Relaxed crystal structures

Bi2WO4(TeO3)2 (C2/c), relaxed in r2SCAN+rVV10:
{"group": "C2/c", "cell": {"a": 12.478, "b": 5.584, "c": 12.224, "beta": 91.19}, "sites": [["Bi", "8f", 0.0921, 0.2443, 0.0463], ["W", "4e", 0, 0.8142, 0.25], ["Te", "8f", 0.1928, 0.2682, 0.3581], ["O", "8f", 0.0021, 0.0961, 0.8998], ["O", "8f", 0.0761, 0.3942, 0.4383], ["O", "8f", 0.1101, 0.3849, 0.7409], ["O", "8f", 0.1156, 0.1096, 0.2453], ["O", "8f", 0.2186, -0.0024, 0.4499]]}

Bi2MoO4(TeO3)2 (C2/c), relaxed in r2SCAN+rVV10:
{"group": "C2/c", "cell": {"a": 12.523, "b": 5.622, "c": 12.154, "beta": 90.75}, "sites": [["Bi", "8f", 0.0914, 0.2431, 0.0467], ["Mo", "4e", 0, 0.813, 0.25], ["Te", "8f", 0.193, 0.2672, 0.358], ["O", "8f", 0.0023, 0.0926, 0.8994], ["O", "8f", 0.0758, 0.3933, 0.4379], ["O", "8f", 0.1093, 0.3797, 0.7405], ["O", "8f", 0.1173, 0.1135, 0.2436], ["O", "8f", 0.2185, -0.0018, 0.4495]]}

MoSb2O4(TeO3)2 (C2/c), relaxed in r2SCAN+rVV10:
{"group": "C2/c", "cell": {"a": 11.842, "b": 6.461, "c": 11.816, "beta": 94.19}, "sites": [["Sb", "8f", 0.0897, 0.1951, 0.0578], ["Mo", "4e", 0, 0.8424, 0.25], ["Te", "8f", 0.1901, 0.2814, 0.3633], ["O", "8f", -0.01, 0.0797, 0.9067], ["O", "8f", 0.0491, 0.3602, 0.4173], ["O", "8f", 0.1154, 0.3186, 0.7707], ["O", "8f", 0.1174, 0.1161, 0.2408], ["O", "8f", 0.2226, 0.056, 0.4592]]}

MoAs2Te2O10 (C2/c), relaxed in r2SCAN+rVV10:
{"group": "C2/c", "cell": {"a": 11.442, "b": 6.619, "c": 12.091, "beta": 99.41}, "sites": [["As", "8f", 0.084, 0.1821, 0.0967], ["Mo", "4e", 0, 0.8516, 0.25], ["Te", "8f", 0.1966, 0.3139, 0.3767], ["O", "8f", -0.0091, 0.0585, 0.8996], ["O", "8f", 0.0387, 0.3499, 0.4105], ["O", "8f", 0.1208, 0.3047, 0.7766], ["O", "8f", 0.1202, 0.133, 0.2499], ["O", "8f", 0.2468, 0.0755, 0.4556]]}

WAs2Te2O10 (C2/c), relaxed in r2SCAN+rVV10:
{"group": "C2/c", "cell": {"a": 11.72, "b": 5.461, "c": 12.466, "beta": 91.68}, "sites": [["As", "8f", 0.0704, 0.2648, 0.0162], ["W", "4e", 0, 0.8456, 0.25], ["Te", "8f", 0.2085, 0.2818, 0.3612], ["O", "8f", -0.0007, 0.1108, 0.9071], ["O", "8f", 0.0673, 0.422, 0.4383], ["O", "8f", 0.1179, 0.3584, 0.7403], ["O", "8f", 0.1142, 0.1273, 0.2568], ["O", "8f", 0.2241, 0.0141, 0.4515]]}

La2WO4(TeO3)2 (C2/c), relaxed in r2SCAN+rVV10:
{"group": "C2/c", "cell": {"a": 12.854, "b": 5.537, "c": 12.226, "beta": 90.17}, "sites": [["La", "8f", 0.0975, 0.2581, 0.0573], ["W", "4e", 0, 0.7897, 0.25], ["Te", "8f", 0.1932, 0.2503, 0.3562], ["O", "8f", 0.0086, 0.1046, 0.8931], ["O", "8f", 0.0831, 0.3774, 0.439], ["O", "8f", 0.105, 0.4182, 0.7273], ["O", "8f", 0.1225, 0.0869, 0.2424], ["O", "8f", 0.2236, -0.0237, 0.4453]]}
